Relaxed crystal structures

Y2AgTe (R-3m), relaxed in r2SCAN+rVV10:
{"group": "R-3m", "cell": {"a": 4.14, "c": 22.468}, "sites": [["Ag", "3a", 0, 0, 0], ["Te", "3b", 0, 0, 0.5], ["Y", "6c", 0, 0, 0.2543]]}

ScAgPo2 (P-3m1), relaxed in r2SCAN+rVV10:
{"group": "P-3m1", "cell": {"a": 4.318, "c": 6.984}, "sites": [["Sc", "1a", 0, 0, 0], ["Ag", "1b", 0, 0, 0.5], ["Po", "2d", "1/3", "2/3", 0.247]]}

ScAgPo2 (P3m1), relaxed in r2SCAN+rVV10:
{"group": "P3m1", "cell": {"a": 4.354, "c": 7.648}, "sites": [["Sc", "1a", 0, 0, 0], ["Ag", "1b", "1/3", "2/3", 0.5736], ["Po", "1b", "1/3", "2/3", 0.2101], ["Po", "1c", "2/3", "1/3", 0.7683]]}

AgScTe2 (P-421m), relaxed in r2SCAN+rVV10:
{"group": "P-42_1m", "cell": {"a": 6.889, "c": 4.462}, "sites": [["Ag", "2a", 0, 0, 0], ["Sc", "2c", 0, 0.5, 0.1944], ["Te", "4e", 0.2006, 0.7006, 0.7059]]}
